Relaxed structures from a DFT study of these cases:
- (cyclopentadienyl)tris(dimethylamido)hafnium adsorbed on a full inhibitor layer of hexanethiol (bound by HexSH → C6H13S* + ½ H2; 6.1 per nm²) on bare Cu(111)
- the reaction [C6H13S]* + HfCp(NMe2)3 → NMe2* + [C6H13S]Hf(C5H5)(NMe2)2 (HfCp(NMe2)3 = (cyclopentadienyl)tris(dimethylamido)hafnium) at a full inhibitor layer of hexanethiol (bound by HexSH → C6H13S* + ½ H2; 6.1 per nm²) on bare Cu(111)
- the reaction HfCp(NMe2)3 → Hf(C5H5)(NMe2)2* + NMe2* (HfCp(NMe2)3 = (cyclopentadienyl)tris(dimethylamido)hafnium) at a full inhibitor layer of hexanethiol (bound by HexSH → C6H13S* + ½ H2; 6.1 per nm²) on bare Cu(111)
- the reaction HfCp(NMe2)3 → C11H22HfN3* + H* (by C-H scission; HfCp(NMe2)3 = (cyclopentadienyl)tris(dimethylamido)hafnium) at a full inhibitor layer of hexanethiol (bound by HexSH → C6H13S* + ½ H2; 6.1 per nm²) on bare Cu(111)
- (cyclopentadienyl)tris(dimethylamido)hafnium adsorbed on a full inhibitor layer of hexanethiol (bound by HexSH → C6H13S* + ½ H2; 6.1 per nm²), less one molecule per cell, on bare Cu(111)
- the reaction HfCp(NMe2)3 → C11H22HfN3* + H* (by C-H scission; HfCp(NMe2)3 = (cyclopentadienyl)tris(dimethylamido)hafnium) at a full inhibitor layer of hexanethiol (bound by HexSH → C6H13S* + ½ H2; 6.1 per nm²), less one molecule per cell, on bare Cu(111)
- the reaction [C6H13S]* + HfCp(NMe2)3 → NMe2* + [C6H13S]Hf(C5H5)(NMe2)2 (HfCp(NMe2)3 = (cyclopentadienyl)tris(dimethylamido)hafnium) at a full inhibitor layer of hexanethiol (bound by HexSH → C6H13S* + ½ H2; 6.1 per nm²), less one molecule per cell, on bare Cu(111)
- the reaction HfCp(NMe2)3 → Hf(C5H5)(NMe2)2* + NMe2* (HfCp(NMe2)3 = (cyclopentadienyl)tris(dimethylamido)hafnium) at a full inhibitor layer of hexanethiol (bound by HexSH → C6H13S* + ½ H2; 6.1 per nm²), less one molecule per cell, on bare Cu(111)

They can include metastable forms and reference structures, such as a clean host or a free molecule. Learned potentials proposed many of the starting structures, and made any amorphous part.

A slab (C59Cu108H127HfN3S8), relaxed in r2SCAN+rVV10 with the first 54 atoms held:
306
Lattice="13.0813 0 0 -6.5407 11.3288 0 0 0 35" pbc="T T F"
Cu 2.907 0 6
Cu 7.267 0 6
Cu 11.628 0 6
Cu 0.727 1.259 6
Cu 5.087 1.259 6
Cu 9.448 1.259 6
Cu -1.454 2.518 6
Cu 2.907 2.518 6
Cu 7.267 2.518 6
Cu 0.727 3.776 6
Cu 5.087 3.776 6
Cu 9.448 3.776 6
Cu -1.454 5.035 6
Cu 2.907 5.035 6
Cu 7.267 5.035 6
Cu -3.634 6.294 6
Cu 0.727 6.294 6
Cu 5.087 6.294 6
Cu -1.454 7.553 6
Cu 2.907 7.553 6
Cu 7.267 7.553 6
Cu -3.634 8.811 6
Cu 0.727 8.811 6
Cu 5.087 8.811 6
Cu -5.814 10.07 6
Cu -1.453 10.07 6
Cu 2.907 10.07 6
Cu 1.454 0 8.056
Cu 5.814 0 8.056
Cu 10.174 0 8.056
Cu -0.727 1.259 8.056
Cu 3.634 1.259 8.056
Cu 7.994 1.259 8.056
Cu 1.454 2.518 8.056
Cu 5.814 2.518 8.056
Cu 10.174 2.518 8.056
Cu -0.727 3.776 8.056
Cu 3.634 3.776 8.056
Cu 7.994 3.776 8.056
Cu -2.907 5.035 8.056
Cu 1.454 5.035 8.056
Cu 5.814 5.035 8.056
Cu -0.727 6.294 8.056
Cu 3.634 6.294 8.056
Cu 7.994 6.294 8.056
Cu -2.907 7.553 8.056
Cu 1.454 7.553 8.056
Cu 5.814 7.553 8.056
Cu -5.087 8.811 8.056
Cu -0.727 8.811 8.056
Cu 3.634 8.811 8.056
Cu -2.907 10.07 8.056
Cu 1.454 10.07 8.056
Cu 5.814 10.07 8.056
Cu 6.523 1.228 10.109
Cu 10.874 1.242 10.118
Cu 2.169 1.254 10.095
Cu -0.007 2.517 10.093
Cu 4.368 2.519 10.112
Cu 8.736 2.504 10.106
Cu 2.176 3.754 10.138
Cu 6.531 3.77 10.109
Cu 10.9 3.764 10.132
Cu -0.015 5.029 10.1
Cu 4.339 5.008 10.099
Cu 8.695 5.019 10.111
Cu -2.187 6.29 10.093
Cu 2.172 6.277 10.072
Cu 6.555 6.286 10.095
Cu -0.004 7.539 10.137
Cu 4.365 7.521 10.072
Cu 8.723 7.537 10.136
Cu -2.193 8.808 10.094
Cu 2.153 8.802 10.092
Cu 6.538 8.799 10.073
Cu -4.367 10.069 10.099
Cu 0.007 10.072 10.118
Cu 4.363 10.077 10.09
Cu -2.186 11.312 10.135
Cu 2.172 11.32 10.104
Cu 6.536 11.316 10.136
Cu 0.765 1.283 12.131
Cu 7.253 2.522 12.068
Cu 11.594 2.498 12.144
Cu 0.666 3.744 12.145
Cu -1.414 5.064 12.138
Cu 2.941 5.075 12.145
Cu 5.072 6.303 12.087
Cu -1.507 7.525 12.13
Cu 7.199 7.534 12.142
Cu 2.929 7.563 12.081
Cu -3.593 8.84 12.142
Cu 5.05 8.79 12.081
Cu 2.922 10.027 12.098
Cu -3.695 11.299 12.138
Cu 7.272 0.004 12.217
Cu 9.425 1.249 12.216
Cu 5.143 1.294 12.162
Cu 2.918 2.527 12.157
Cu 9.371 3.734 12.155
Cu 5.065 3.796 12.207
Cu 7.248 5.057 12.209
Cu 0.754 6.307 12.153
Cu 9.422 6.284 12.152
Cu 0.815 8.824 12.188
Cu 7.228 10.045 12.15
Cu -1.434 10.08 12.15
Cu 5.016 11.25 12.184
S 3.664 1.162 13.903
S 12.392 1.183 13.883
S 1.473 4.944 13.907
S 10.212 4.947 13.893
S -5.037 8.731 13.902
S -0.695 8.732 13.891
S 8.404 0.536 14.134
S 5.909 4.852 14.087
H 4.038 6.312 14.587
H 5.574 7.2 14.593
H 6.539 1.967 14.72
H 8.065 2.862 14.717
C 5.079 6.283 14.926
C 7.588 1.929 15.031
H 10.664 2.197 15.206
H -5.16 10.723 15.246
H -0.676 10.732 15.219
C 11.744 2.108 15.347
H 2.019 2.275 15.262
H -0.895 3.106 15.303
H 3.586 3.108 15.31
H -0.208 6.011 15.26
H 8.559 5.991 15.288
H -3.008 6.919 15.261
H 1.321 6.898 15.31
H 6.402 9.821 15.291
H -2.236 9.891 15.319
C 3.097 2.132 15.375
C 0.874 5.902 15.373
C 9.648 5.916 15.363
C -5.593 9.726 15.36
C -1.152 9.759 15.361
C 5.136 6.174 16.439
C 7.683 1.77 16.539
H 3.007 0.395 16.635
H 11.62 0.382 16.607
H 0.098 1.188 16.649
C 12.097 1.369 16.622
H -1.903 5.109 16.638
C -2.993 5.23 16.642
C 1.256 5.178 16.65
H -4.059 8.945 16.639
C -5.151 9.042 16.639
H 0.393 8.992 16.633
C -0.7 9.078 16.638
H 4.538 1.24 16.69
C 3.454 1.395 16.652
H 0.803 4.179 16.651
H 9.672 4.217 16.675
H 2.34 5.018 16.665
H 3.401 7.418 16.712
H 7.535 8.02 16.657
H -1.091 8.053 16.66
H 4.913 8.296 16.715
H 7.23 0.818 16.842
H 8.736 1.717 16.841
H 4.664 5.24 16.768
H 6.18 6.124 16.772
H 5.943 2.978 16.903
H 7.434 3.875 16.895
C 4.437 7.374 17.073
C 6.987 2.934 17.238
H -2.999 7.018 17.846
C 2.997 2.14 17.903
C 11.679 2.12 17.883
H 1.907 2.264 17.88
H 10.598 2.3 17.865
H -0.933 3.112 17.895
H 3.413 3.156 17.893
C 0.837 5.938 17.903
C -3.419 6.004 17.884
H -0.242 6.132 17.874
H 8.572 6.131 17.877
H 1.317 6.924 17.908
C -5.603 9.784 17.891
C -1.155 9.816 17.894
H -2.247 9.929 17.876
H 6.385 9.865 17.892
H -5.228 10.814 17.867
H -0.75 10.835 17.895
C 4.442 7.362 18.595
C 7.024 2.886 18.759
H 2.72 8.628 18.836
H 4.242 9.489 18.82
H 5.235 4.038 19.02
H 6.696 4.995 18.975
H 3.953 6.45 18.96
H 5.477 7.314 18.959
H 11.597 0.359 19.109
H 6.59 1.943 19.118
H 8.065 2.884 19.11
H 3.013 0.413 19.187
H 0.048 1.201 19.18
H 4.498 1.334 19.214
C 3.407 1.438 19.191
C 12.044 1.361 19.15
H 0.681 4.226 19.205
H 9.648 4.324 19.227
H 2.258 4.979 19.205
H -1.911 5.184 19.187
C 1.184 5.202 19.19
C -2.999 5.33 19.183
H -1.149 8.083 19.165
H 7.572 8.071 19.188
C 3.755 8.582 19.197
H -4.05 9.032 19.18
H 0.349 8.986 19.191
C -5.145 9.106 19.174
C -0.743 9.102 19.174
C 6.274 4.063 19.372
C 11.598 2.046 20.435
H 10.517 2.227 20.376
H 1.854 2.268 20.429
C 0.812 5.988 20.439
C -3.414 6.111 20.422
H -0.266 6.186 20.429
H 8.58 6.246 20.411
H 1.29 6.973 20.394
H -2.989 7.12 20.372
C -5.618 9.827 20.428
C -1.194 9.812 20.444
H 6.376 9.944 20.382
H -2.28 9.96 20.408
H -5.214 10.846 20.428
C 2.945 2.155 20.453
H -1.019 3.037 20.504
H 3.35 3.174 20.452
H -0.759 10.818 20.475
C 3.773 8.584 20.718
C 6.302 4.099 20.891
H 3.255 7.709 21.122
H 4.797 8.554 21.099
H 3.293 9.476 21.129
H 5.904 3.176 21.322
H 7.323 4.207 21.262
H 5.714 4.934 21.282
H 11.448 0.243 21.632
C 11.925 1.227 21.677
C 3.363 1.445 21.734
C 1.195 5.289 21.736
C -3 5.437 21.721
H -1.267 8.051 21.714
C -5.231 9.121 21.72
C -0.826 9.052 21.711
H 2.935 0.44 21.787
H -0.078 1.063 21.763
H 4.45 1.339 21.79
H 0.712 4.311 21.816
H 9.631 4.444 21.796
H 2.275 5.124 21.789
H -1.916 5.308 21.779
H 7.415 8.118 21.765
H 0.258 8.928 21.798
H -4.146 9.009 21.8
H 9.28 2.228 22.133
H 1.419 11.228 22.064
H 11.588 1.711 22.595
H 3.038 1.994 22.62
H 0.904 5.878 22.609
H -3.316 6.013 22.594
H -1.178 9.571 22.605
H -5.577 9.674 22.596
C 7.74 0.735 22.712
C 8.439 1.963 22.754
H 2.466 8.755 23.291
H 4.799 9.571 23.36
C 6.732 0.778 23.704
C 7.846 2.774 23.754
H 10.483 3.532 23.814
H -0.509 11.319 23.94
H 8.154 3.771 24.028
C 6.79 2.044 24.337
C 2.342 9.164 24.305
H -0.986 3.155 24.428
H 1.287 9.433 24.427
C 4.598 9.961 24.37
N 3.203 10.305 24.54
H 5.23 10.837 24.521
C 11.035 3.246 24.707
Hf 8.923 0.792 24.958
H 2.551 8.348 25.013
H 6.15 2.377 25.14
H 4.91 9.182 25.083
N 10.531 2.012 25.265
H -2.113 4.075 25.429
H -0.694 1.451 26.118
C 11.34 1.617 26.411
N 8.204 0.492 26.852
H 10.967 0.691 26.855
H 1.954 9.752 27.003
H 7.85 2.551 27.1
H 11.335 2.389 27.195
C 7.686 1.603 27.62
C 1.53 10.577 27.575
H 6.604 1.509 27.814
H 0.477 10.337 27.792
H 2.052 10.618 28.543
H 8.183 1.68 28.598
